Relaxed structures: amorphous SiO2/HfO2 with an oxide layer of 75% Ge and 25% Ga

Each slab has the added oxide between SiO2 below and HfO2 above. Learned potentials melted, quenched and relaxed it. DFT then relaxed only its middle, for up to 12 steps.

A slab (Ga2Ge6Hf24O111Si24), relaxed in r2SCAN:
167
Lattice="10.5 0 0 0 10.5 0 0 0 29" pbc="T T F"
O 3.967 4.629 5.12
O 3.258 1.998 5.355
O 1.226 3.705 5.411
O 4.621 7.228 5.452
Si 2.859 3.557 5.715
O 6.643 5.344 5.782
Si 5.016 5.669 5.867
O 6.356 9.007 6.117
O 9.648 1.973 6.183
O 9.304 4.615 6.163
O 8.404 7.239 6.22
O 3.869 9.921 6.171
O 8.76 9.915 6.344
Si 10.417 3.417 6.393
Si 4.815 8.59 6.386
Si 8.084 5.656 6.547
Si 3.644 0.997 6.601
Si 7.81 8.662 6.749
Si 8.967 0.831 7.132
O 5.014 1.647 7.19
O 2.965 3.715 7.326
O 4.716 5.544 7.444
O 2.458 1.23 7.744
O 7.546 1.38 7.69
O 0.539 3.223 7.912
O 4.599 8.04 7.916
O 2.336 6.853 8.1
O 8.011 5.58 8.176
Si 6.07 1.26 8.337
Si 2.073 2.758 8.278
Si 3.93 6.607 8.342
O 9.85 0.458 8.426
O 7.625 8.585 8.382
O 5.637 10.237 8.706
O 10.43 6.488 8.9
O 0.984 8.976 8.992
Si 1.232 7.391 9.161
Si 9.037 5.805 9.444
Si 6.573 9.177 9.473
O 5.955 2.256 9.583
Si 0.259 10.272 9.576
O 2.412 3.187 9.785
O 4.048 6.078 9.868
O 9.264 4.344 10.111
O 1.359 0.647 10.421
O 5.754 8.144 10.4
O 7.279 10.171 10.514
O 8.468 6.769 10.619
O 8.842 1.794 10.7
O 1.822 7.179 10.674
O 9.72 9.803 10.714
Si 5.875 2.637 11.144
Si 8.559 0.301 11.216
Si 3.126 6.373 11.173
Si 8.756 3.326 11.266
Si 2.92 3.435 11.29
O 4.518 3.443 11.392
O 7.153 3.539 11.56
O 2.655 4.958 11.875
Si 1.53 0.858 12.047
Si 5.552 7.887 11.998
O 5.701 1.319 12.056
O 2.183 2.352 12.226
Si 8.311 7.027 12.223
O 4.082 7.175 12.225
O 9.687 3.423 12.544
O 6.708 6.891 12.511
O 8.837 8.466 12.7
O 7.983 0.354 12.807
O 0.105 0.632 12.768
O 5.673 9.288 12.803
O 2.543 10.291 12.78
Si 6.301 0.248 13.085
O 9.192 5.975 13.079
O 1.36 6.425 13.682
Hf 9.656 9.811 13.938
Ga 9.659 3.434 14.315
Ge 10.267 6.513 14.369
Ge 2.583 10.1 14.542
O 6.093 0.664 14.607
Hf 2.903 5.517 14.618
O 3.466 8.666 14.945
O 0.445 2.445 15.061
O 8.007 3.16 15.056
O 9.864 8.042 15.105
O 0.912 9.93 15.126
O 4.575 6.314 15.259
O 3.12 0.979 15.383
O 10.194 5.019 15.401
O 7.772 6.182 15.403
O 8.812 0.124 15.571
O 3.223 3.723 15.556
Hf 7.333 1.477 15.908
Ge 4.492 7.854 16.095
O 2.02 6.137 16.169
O 6.097 8.534 16.196
Hf 1.758 2.072 16.386
Ga 7.35 4.648 16.366
O 5.932 3.431 16.502
Ge 7.434 7.435 16.584
Ge 4.278 3.62 17.028
Hf 10.305 9.434 16.961
Ge 10.281 4.627 17.22
O 8.649 8.324 17.42
O 1.264 3.781 17.511
O 8.717 3.991 17.496
O 0.649 0.827 17.587
O 6.786 6.207 17.698
O 3.741 7.676 17.718
O 1.022 8.11 17.67
O 7.24 1.365 17.829
O 3.593 2.159 17.765
O 3.896 4.918 18.105
Hf 2.308 6.099 18.065
O 0.181 5.89 18.383
O 4.811 10.047 19.035
O 10.019 9.576 19.155
Hf 7.295 2.333 19.516
O 6.966 4.233 19.48
Hf 0.075 7.693 19.465
Hf 3.719 1.123 19.574
Hf 3.804 8.55 19.618
Hf 0.41 0.808 19.684
Hf 7.031 6.147 19.71
O 2.305 10.014 19.717
O 2.052 7.21 19.956
O 9.182 1.896 20.094
O 1.942 2.031 20.15
O 8.79 7.074 20.12
O 5.431 7.308 20.146
O 5.434 1.998 20.178
O 0.229 0.642 21.805
O 3.734 0.642 21.809
O 7.231 0.644 21.808
O 0.232 5.891 21.805
O 3.733 5.892 21.808
O 7.227 5.893 21.809
O 0.233 3.167 22
O 3.735 3.169 22
O 7.228 3.17 22.002
O 0.232 8.419 22
O 3.734 8.419 22.001
O 7.23 8.421 21.999
Hf 1.984 2.053 22.288
Hf 5.481 2.052 22.292
Hf 8.98 2.053 22.289
Hf 1.982 7.304 22.286
Hf 5.482 7.302 22.29
Hf 8.981 7.304 22.289
Hf 0.233 4.639 23.388
Hf 3.733 4.639 23.391
Hf 7.231 4.638 23.393
Hf 0.233 9.892 23.389
Hf 3.734 9.888 23.392
Hf 7.232 9.889 23.392
O 1.978 0.684 23.762
O 5.485 0.683 23.768
O 8.984 0.683 23.764
O 1.985 3.491 23.815
O 5.48 3.488 23.823
O 8.981 3.489 23.815
O 1.979 5.933 23.758
O 5.482 5.932 23.766
O 8.983 5.93 23.759
O 1.984 8.743 23.813
O 5.483 8.74 23.819
O 8.981 8.741 23.815

A slab (Ga2Ge6Hf24O111Si24), relaxed in r2SCAN:
167
Lattice="10.5 0 0 0 10.5 0 0 0 29" pbc="T T F"
O 2.502 4.258 5.069
O 5.231 5.897 5.291
O 10.445 3.09 5.487
Si 3.899 4.96 5.718
O 7.493 2.953 5.913
O 7.966 6.501 5.948
O 4.702 3.563 6.046
Si 1.437 3.488 6.082
Si 9.06 3.06 6.428
Si 6.396 6.218 6.435
O 0.376 6.528 6.461
O 2.119 2.193 6.746
O 3.147 6.063 6.691
Si 6.14 3.351 6.795
Si 9.309 6.097 6.831
O 9.16 4.525 7.072
O 5.918 7.503 7.291
O 1.319 4.409 7.442
O 6.425 4.864 7.372
Si 1.668 5.991 7.381
O 9.197 1.808 7.461
O 5.834 2.175 7.865
O 5.696 10.062 8.029
O 3.481 0.656 8.111
Si 2.323 1.757 8.299
O 9.209 6.753 8.279
Si 5.029 0.92 8.529
Si 6.169 8.598 8.45
O 7.749 8.847 8.642
O 0.892 1.212 8.82
Si 9.854 1.72 8.944
O 1.892 6.64 8.861
Si 9.027 8.03 9.204
O 0.034 8.797 9.239
O 2.967 2.793 9.362
O 8.005 2.399 9.54
O 10.385 3.104 9.66
O 5.354 8.158 9.768
O 9.388 0.454 9.867
O 5.558 3.679 9.887
Si 0.255 10.174 9.993
O 5.547 1.177 10.105
O 3.601 5.165 10.178
Si 6.651 2.513 10.305
Si 4.022 3.631 10.32
Si 2.22 5.957 10.299
O 8.795 7.633 10.727
O 1.131 4.95 10.939
Si 0.153 3.669 11.135
O 2.52 7.201 11.242
O 0.958 10.451 11.374
Ga 5.205 8.651 11.458
O 3.879 3.041 11.824
O 6.973 3.049 11.868
O 9.348 4.216 11.864
O 7.277 5.79 11.878
Si 7.909 7.281 12.034
O 0.751 2.448 12.084
O 6.733 8.34 12.284
Si 7.83 4.331 12.366
O 3.74 9.129 12.355
Si 2.613 7.997 12.632
Si 0.498 0.947 12.658
O 1.052 8.36 12.93
O 9.465 0.754 13.167
O 9.008 7.349 13.234
Si 3.864 3.237 13.419
O 2.695 4.286 13.739
Si 0.002 7.502 13.822
O 1.425 0.42 13.868
O 3.157 7.066 13.86
O 7.939 4.497 13.996
O 0.569 5.985 13.992
O 5.27 3.701 14.071
O 3.588 1.851 14.209
Ge 2.217 5.739 14.516
O 7.69 9.603 14.542
O 7.401 1.957 14.591
Ge 8.527 0.633 14.661
Ge 2.247 1.284 15.128
O 6.79 7.035 15.142
O 10.483 8.259 15.246
Ge 7.606 5.513 15.346
Ge 6.159 2.898 15.355
O 1.047 2.517 15.557
Ge 7.213 8.575 15.85
O 9.309 0.609 16.206
O 2.279 5.675 16.225
O 6.523 4.424 16.269
O 9.028 5.875 16.299
O 5.341 1.859 16.474
O 2.773 0.488 16.584
O 5.827 9.188 16.637
Ga 9.969 7.496 16.75
Si 0.262 2.691 16.938
O 9.345 3.376 17.108
O 8.409 8.566 17.251
Hf 5.295 0.271 17.635
O 0.385 1.314 17.942
O 1.132 3.635 17.992
O 0.259 6.386 18.046
O 4.121 6.53 18.134
O 0.379 9.091 18.084
Hf 9.159 0.006 18.153
O 3.913 3.99 18.183
Hf 2.337 5.389 18.151
O 7.275 6.309 18.196
O 7.234 0.571 18.259
Hf 8.924 5.058 18.35
O 3.803 9.491 18.379
Hf 1.998 10.342 18.409
O 7.31 3.749 18.645
Hf 5.635 5.166 18.606
O 5.214 1.414 19.398
O 2.237 1.409 19.648
O 9.121 1.459 19.713
Hf 7.162 2.152 19.713
Hf 0.417 2.638 19.748
O 2.158 6.749 19.704
Hf 0.348 7.739 19.729
Hf 7.379 7.756 19.727
Hf 4.012 7.887 19.673
Hf 3.758 2.773 19.766
O 9.098 6.636 19.911
O 9.032 9.198 19.997
O 9.532 4.061 20.065
O 5.66 6.572 20.095
O 5.765 9.091 20.102
O 5.496 3.872 20.246
O 2.095 3.984 20.221
O 1.988 9.21 20.171
O 0.379 2.762 21.814
O 3.876 2.762 21.814
O 7.378 2.764 21.813
O 0.38 8.012 21.816
O 3.877 8.012 21.817
O 7.381 8.013 21.816
O 0.383 0.038 22.009
O 3.882 0.038 22.01
O 7.383 0.039 22.007
O 0.384 5.289 22.01
O 3.883 5.288 22.01
O 7.384 5.291 22.008
Hf 2.133 4.174 22.3
Hf 5.633 4.175 22.297
Hf 9.133 4.176 22.297
Hf 2.132 9.424 22.301
Hf 5.632 9.426 22.299
Hf 9.132 9.425 22.3
Hf 0.383 1.511 23.398
Hf 3.883 1.511 23.398
Hf 7.383 1.512 23.396
Hf 0.385 6.76 23.4
Hf 3.885 6.759 23.4
Hf 7.384 6.76 23.399
O 2.133 0.363 23.824
O 5.634 0.364 23.823
O 9.133 0.363 23.823
O 2.129 2.804 23.773
O 5.63 2.805 23.769
O 9.13 2.805 23.769
O 2.135 5.612 23.825
O 5.635 5.613 23.823
O 9.134 5.614 23.823
O 2.13 8.054 23.775
O 5.63 8.055 23.771
O 9.133 8.055 23.773

A slab (Ga2Ge6Hf24O111Si24), relaxed in r2SCAN:
167
Lattice="10.5 0 0 0 10.5 0 0 0 29" pbc="T T F"
O 4.016 4.548 5.311
O 1.372 5.433 5.431
O 9.2 5.596 5.383
O 5.059 8.904 5.392
O 6.581 5.103 5.517
O 3.246 7.139 5.491
O 7.426 7.683 5.557
O 7.062 10.428 5.629
O 5.934 2.507 5.675
O 8.515 2.015 5.778
O 2.529 9.743 5.769
Si 2.9 5.617 5.899
O 0.161 3.307 5.951
Si 5.436 4.038 5.983
Si 7.759 6.128 5.966
O 0.315 0.647 6.081
Si 0.003 4.905 6.104
Si 3.629 8.592 6.063
Si 6.535 8.962 6.058
Si 7.073 1.446 6.209
Si 9.963 1.967 6.481
Si 1.467 10.311 6.854
O 2.956 5.472 7.524
O 5.168 4.098 7.598
O 7.894 6.068 7.577
O 0.84 8.974 7.573
O 10.377 5.223 7.703
O 3.792 8.636 7.699
O 6.391 8.9 7.697
O 7.075 1.338 7.827
O 2.117 0.875 7.928
O 9.82 1.981 8.101
O 5.305 6.587 8.057
Si 4.356 5.309 8.322
O 4.625 1.343 8.407
Si 5.158 8.145 8.44
Si 9.157 5.873 8.556
O 9.689 7.355 9.046
Si 0.192 8.631 9.007
Si 3.15 1.234 9.12
Si 6.115 1.559 9.109
O 10.051 10.069 9.386
Si 9.832 1.177 9.508
O 8.596 4.912 9.727
O 6.539 3.006 9.782
O 3 2.634 9.907
O 4.138 5.224 9.886
O 5.023 8.317 10.03
O 1.385 8.343 10.086
O 2.886 0.058 10.222
O 8.406 1.263 10.236
O 6.158 0.44 10.341
O 0.314 1.919 10.518
Si 7.507 4.041 10.604
Si 2.022 9.474 11.046
Si 7.499 0.449 11.305
O 6.414 5.005 11.317
Si 2.661 3.199 11.406
O 1.428 4.252 11.405
Si 4.806 5.181 11.359
Ga 10.381 3.349 11.587
Si 4.681 8.181 11.597
O 8.534 3.464 11.738
O 8.385 9.604 11.709
O 3.984 3.964 12.03
O 4.585 6.638 12.048
O 3.194 8.851 12.031
O 0.861 10.009 12.035
O 2.334 1.927 12.382
O 5.571 9.155 12.507
O 7.278 1.243 12.689
Ge 9.781 9.677 12.772
O 10.364 2.968 13.479
O 9.98 8.141 13.589
Hf 4.31 10.275 13.637
O 4.712 1.669 13.721
O 9.797 0.541 13.855
Hf 8.438 2.345 13.874
Hf 1.282 1.649 14.022
O 7.852 4.203 14.263
O 2.413 10.318 14.553
O 4.856 4.257 14.716
Si 4.213 2.732 14.844
O 2.601 2.822 14.933
O 6.791 6.594 14.853
Si 7.88 5.438 15.24
O 5.16 9.559 15.194
Ge 9.732 7.754 15.278
O 9.359 6.054 15.478
O 8.122 1.971 15.816
O 8.366 8.653 15.89
Hf 6.4 8.289 15.959
O 0.678 1.211 16.148
Ge 5.332 5.154 16.115
O 0.814 7.888 16.107
O 4.783 2.094 16.22
O 4.779 6.813 16.417
Hf 1.697 9.964 16.401
O 7.102 4.989 16.688
Ge 7.722 1.677 17.45
O 2.711 0.76 17.643
O 4.733 4.47 17.607
O 6.846 0.209 17.687
O 10.099 3.816 17.846
O 2.734 8.701 17.849
O 0.095 9.449 17.776
Hf 0.756 2.219 17.905
O 5.947 8.431 17.907
Hf 4.34 2.364 18.078
O 2.471 3.328 18.108
O 6.526 2.703 18.325
Hf 0.986 7.573 18.259
O 9.202 1.367 18.442
Hf 4.512 7.077 18.477
Ga 6.671 4.534 18.704
O 2.601 6.151 18.897
O 10.141 6.34 18.942
O 5.942 6.099 19.213
Hf 6.18 9.842 19.332
O 4.585 0.735 19.386
Ge 9.833 4.681 19.392
Hf 2.8 10.177 19.417
O 1.044 0.951 19.55
Hf 9.846 10.221 19.461
Ge 2.665 4.479 19.557
O 8.19 4.161 19.773
O 4.19 3.619 19.91
O 4.406 8.694 19.898
O 1.043 8.792 19.935
O 8.065 9.279 19.876
O 0.96 3.923 19.978
O 2.752 4.869 21.564
O 6.254 4.87 21.563
O 9.752 4.869 21.562
O 2.751 10.121 21.575
O 6.254 10.12 21.573
O 9.75 10.12 21.578
O 2.752 2.34 21.762
O 6.249 2.341 21.763
O 9.75 2.341 21.764
O 2.752 7.594 21.767
O 6.251 7.593 21.767
O 9.752 7.593 21.768
Hf 1.002 3.455 22.044
Hf 4.501 3.454 22.047
Hf 8 3.455 22.045
Hf 1.002 8.708 22.06
Hf 4.502 8.706 22.057
Hf 8.001 8.707 22.058
Hf 2.751 6.116 23.149
Hf 6.251 6.116 23.149
Hf 9.751 6.115 23.15
Hf 2.751 0.871 23.157
Hf 6.251 0.869 23.156
Hf 9.75 0.873 23.159
O 1.001 4.82 23.519
O 4.502 4.82 23.52
O 8.004 4.821 23.52
O 1.002 10.075 23.535
O 4.505 10.072 23.531
O 7.999 10.074 23.534
O 1.001 2.017 23.574
O 4.5 2.014 23.578
O 7.999 2.016 23.575
O 1.001 7.261 23.578
O 4.5 7.26 23.579
O 7.999 7.261 23.578

A slab (Ga2Ge6Hf24O111Si24), relaxed in r2SCAN:
167
Lattice="10.5 0 0 0 10.5 0 0 0 29" pbc="T T F"
O 4.233 2.712 5.236
O 6.726 3.791 5.166
O 1.91 1.123 5.625
O 9.252 4.657 5.662
O 4.84 5.424 5.83
Si 5.255 3.833 5.851
O 0.233 6.815 5.979
O 0.331 9.541 6.001
Si 3.357 1.663 6.152
Si 7.985 3.82 6.194
O 4.16 0.255 6.38
O 8.288 2.269 6.512
O 8.543 8.26 6.455
Si 10.364 5.351 6.617
Si 10.164 8.204 6.614
Si 1.011 0.326 6.727
O 1.026 4.237 6.76
O 6.202 9.382 6.854
O 4.175 7.852 6.986
Si 4.406 6.244 7.196
Si 4.647 9.438 7.233
O 10.489 1.35 7.432
O 2.946 2.609 7.433
O 5.408 3.419 7.448
Si 7.622 9.087 7.508
O 7.623 4.59 7.584
O 3.037 5.492 7.586
Si 8.918 1.454 7.751
Si 2.288 4.052 7.761
O 8.337 10.475 7.844
O 1.908 10.267 7.951
O 9.9 5.67 8.15
O 10.433 8.205 8.228
Si 6.268 4.406 8.437
O 5.475 5.844 8.404
O 4.267 9.809 8.774
O 7.386 8.302 8.893
O 8.599 2.178 9.148
Si 10.288 6.881 9.155
O 1.89 3.917 9.333
O 6.565 3.737 9.89
O 1.134 6.56 9.945
Si 3.716 9.608 10.23
O 9.188 7.132 10.339
Si 7.715 2.692 10.365
O 3.178 8.099 10.386
Si 7.986 8.202 10.377
O 2.742 0.199 10.935
Si 2.317 4.14 10.852
Si 2.319 6.899 10.943
O 8.461 9.668 10.96
O 3.153 5.509 11.107
O 7.088 1.44 11.206
O 8.793 3.452 11.324
O 4.997 9.641 11.256
O 3.091 2.83 11.424
O 6.828 7.692 11.42
O 0.943 4.331 11.75
Si 2.42 1.433 11.895
O 0.785 1.597 11.899
Si 7.809 0.221 12.006
Ge 10.315 3.041 12.003
Si 5.862 8.716 12.214
O 1.768 7.329 12.414
O 8.91 0.946 12.979
O 6.827 9.819 12.976
O 4.923 7.794 13.214
O 2.959 1.191 13.443
O 9.849 3.254 13.735
Si 0.905 7.394 13.742
O 10.228 8.488 13.692
O 0.255 6.004 14.236
Ge 8.964 1.559 14.619
Ge 3.995 8.162 14.618
Ge 0.219 4.367 14.795
Si 3.117 0.57 14.908
O 1.817 3.813 14.917
O 2.205 7.853 14.864
O 4.195 9.851 14.947
O 7.554 2.626 14.991
Ga 9.02 8.764 15.028
O 1.655 10.479 15.341
O 6.794 5.355 15.389
O 7.532 7.852 15.515
O 8.589 10.485 15.501
O 10.084 1.845 15.942
Ge 7.755 4.017 15.995
Si 6.491 6.805 16.039
O 4.893 7.372 15.951
O 3.658 1.544 16.132
O 9.529 4.491 16.169
Ga 2.797 3.246 16.296
O 10.411 8.182 16.27
O 4.311 4.214 16.366
Ge 1.418 9.12 16.392
Hf 9.22 0.761 17.461
O 2.741 8.736 17.502
O 7.129 1.395 17.677
O 7.111 3.936 17.655
O 6.272 6.567 17.711
O 1.625 3.262 17.769
O 8.454 9.351 17.845
O 0.545 9.97 17.89
Hf 5.134 1.131 18.044
Hf 5.138 4.588 18.038
O 8.889 6.201 18.024
O 0.872 6.292 18.046
O 5.587 9.675 18.073
O 9.464 2.647 18.323
Hf 10.201 4.534 18.33
Hf 4.618 7.938 18.331
Hf 9.863 7.919 18.333
O 3.799 5.985 18.609
O 4.25 2.947 18.792
O 3.313 0.691 18.978
Hf 1.987 9.791 19.444
Hf 2.31 2.531 19.491
Hf 7.762 2.63 19.474
Hf 7.3 9.701 19.472
Hf 7.53 6.176 19.555
Hf 2.112 6.426 19.559
O 8.621 0.756 19.657
O 8.79 4.506 19.848
O 3.306 8.181 19.831
O 6.031 1.064 19.932
O 1.161 4.486 19.942
O 6.13 4.609 19.949
O 5.997 7.89 19.921
O 8.531 7.962 19.885
O 0.753 8.053 19.916
O 1.027 1.057 20.007
O 2.026 2.764 21.622
O 7.276 2.767 21.621
O 2.024 6.255 21.623
O 7.275 6.257 21.623
O 2.022 9.756 21.619
O 7.272 9.761 21.617
O 4.749 2.757 21.821
O 9.997 2.759 21.815
O 4.746 6.255 21.822
O 9.996 6.258 21.819
O 4.744 9.753 21.815
O 9.995 9.759 21.809
Hf 0.61 1.008 22.101
Hf 5.858 1.005 22.103
Hf 0.613 4.508 22.105
Hf 5.863 4.507 22.109
Hf 0.609 8.008 22.102
Hf 5.858 8.005 22.105
Hf 3.274 2.754 23.209
Hf 8.524 2.757 23.205
Hf 3.272 6.252 23.21
Hf 8.524 6.257 23.208
Hf 3.271 9.751 23.206
Hf 8.523 9.757 23.201
O 1.976 1.009 23.575
O 4.416 0.999 23.628
O 7.227 1.011 23.574
O 9.668 1.005 23.626
O 1.979 4.507 23.583
O 4.422 4.503 23.635
O 7.23 4.51 23.584
O 9.672 4.506 23.629
O 1.976 8.004 23.578
O 4.417 8.005 23.633
O 7.228 8.012 23.576
O 9.668 8.011 23.627

A slab (Ga2Ge6Hf24O111Si24), relaxed in r2SCAN:
167
Lattice="10.5 0 0 0 10.5 0 0 0 29" pbc="T T F"
O 2.177 1.953 5.031
O 4.917 3.121 5.293
O 10.025 1.533 5.449
O 7.594 2.522 5.545
O 1.139 9.95 5.551
O 7.888 10.375 5.678
Si 1.027 1.058 5.809
Si 3.613 2.255 5.803
O 4.228 0.771 5.977
Si 8.544 1.323 6.093
Si 6.32 3.353 6.13
O 6.665 4.953 6.137
O 7.317 7.693 6.075
O 0.892 7.412 6.289
O 9.104 5.886 6.41
O 3.289 8.769 6.428
O 0.946 4.78 6.631
Si 1.653 8.799 6.598
Si 7.544 6.204 6.717
Si 7.343 9.203 6.678
Si 0.102 6.146 6.939
Si 4.272 9.977 6.947
O 3.107 3.1 7.104
O 5.803 9.532 7.069
O 1.308 1.248 7.414
O 6.145 2.661 7.608
Si 2.081 4.221 7.639
O 8.712 1.345 7.738
O 3.034 5.487 7.994
O 8.376 9.32 7.958
O 1.35 9.315 8.139
O 3.615 0.023 8.332
O 7.179 6.339 8.296
Si 2.012 0.276 8.526
O 10.498 6.438 8.519
Si 8.544 0.18 8.862
O 1.352 3.652 8.976
Si 6.17 2.893 9.21
O 4.849 6.885 9.189
O 5.72 4.422 9.383
Si 6.14 5.964 9.445
Si 3.402 6.215 9.394
O 9.849 0.254 9.805
O 7.295 0.099 9.893
O 1.762 1.138 9.874
O 7.644 2.809 9.884
O 2.489 7.461 9.867
O 5.151 1.861 9.957
Si 9.9 6.364 10.017
O 9.124 4.973 10.137
Si 1.148 2.628 10.209
O 8.861 7.568 10.384
O 3.506 5.024 10.485
O 10.11 2.68 10.707
Si 8.748 3.558 10.815
O 6.693 6.247 10.924
Si 1.552 7.808 11.143
O 0.63 9.106 11.081
O 0.569 6.499 11.166
Si 10.276 10.45 11.377
Si 4.915 1.465 11.531
O 2.004 3.125 11.48
Si 7.709 7.357 11.515
Si 7.318 10.276 11.492
Si 3.319 4.015 11.715
O 6.886 8.729 11.75
O 3.808 0.289 11.877
O 6.294 0.852 12.149
O 4.488 2.936 12.131
O 8.815 10.356 12.097
O 8.17 3.779 12.297
O 0.651 0.838 12.431
O 2.515 8.105 12.415
O 8.327 6.641 12.834
O 3.032 5.04 12.899
Ge 3.345 9.538 13.037
O 5.561 5.887 13.402
Hf 7.22 4.857 13.695
O 4.634 8.609 13.771
O 0.353 5.234 14.106
Ga 9.634 6.573 14.192
Ge 2.033 5.011 14.301
Ge 4.53 6.927 14.289
Hf 1.084 1.285 14.354
O 2.496 10.316 14.381
O 10.289 8.178 14.466
O 2.087 3.282 14.832
O 6.476 3.481 14.797
O 9.976 0.575 14.993
O 2.991 6.355 15.032
O 8.296 5.723 15.277
O 7.652 9.129 15.681
O 5.379 7.167 15.842
Hf 9.584 9.322 15.855
O 4.472 9.802 16.403
O 4.356 4.373 16.536
Ga 6.11 8.899 16.509
O 1.454 1.506 16.588
Ge 2.826 9.297 16.619
Hf 6.162 3.159 16.677
O 1.116 9.436 16.696
O 4.563 1.85 16.789
Hf 2.848 2.985 16.814
O 7.862 2.145 16.856
O 9.418 7.636 17.339
O 2.078 4.776 17.436
Hf 8.245 5.983 17.396
Hf 4.661 6.105 17.442
O 3.113 7.698 17.459
O 6.498 4.985 17.603
O 9.725 4.735 17.752
O 6.303 7.585 18.024
O 9.543 10.18 17.969
O 6.441 10.272 17.994
O 2.868 10.21 18.323
Hf 0.896 0.631 18.386
Hf 8.055 1.077 18.418
Hf 4.712 0.709 18.484
Ge 0.751 5.011 18.462
O 2.753 2.292 18.734
O 6.18 2.234 18.837
O 9.897 2.048 18.851
Hf 9.627 8.267 19.24
O 0.95 6.544 19.347
O 4.216 6.425 19.408
O 8.308 6.473 19.423
Hf 2.824 8.302 19.374
O 0.949 9.185 19.513
Ge 6.338 8.441 19.589
O 4.725 9.186 19.662
O 7.904 9.161 19.844
O 0.974 4.04 20.032
O 8.026 3.913 20.343
O 4.523 3.902 20.37
O 4.437 1.329 20.517
O 1.098 1.39 20.552
O 8.027 1.431 20.555
Hf 2.812 2.859 20.697
Hf 9.716 2.856 20.722
Hf 6.278 2.963 20.775
O 6.255 7.357 21.148
O 2.753 7.358 21.154
O 9.767 7.354 21.153
Hf 1.025 5.821 21.352
Hf 4.524 5.824 21.351
Hf 8.029 5.822 21.351
O 2.773 4.835 21.849
O 6.275 4.838 21.848
O 2.758 9.929 21.831
O 6.263 9.93 21.819
O 9.758 9.925 21.834
O 9.773 4.831 21.858
Hf 1.003 0.527 22.378
Hf 4.505 0.53 22.368
Hf 8.006 0.529 22.379
O 2.763 1.865 22.533
O 6.262 1.865 22.535
O 9.764 1.861 22.551
Hf 2.76 8.261 22.959
Hf 6.261 8.266 22.954
Hf 9.764 8.257 22.961
O 1.015 7.006 23.098
O 4.514 7.01 23.092
O 8.014 7.012 23.089
O 1.01 9.447 23.679
O 4.516 9.452 23.671
O 8.004 9.45 23.68
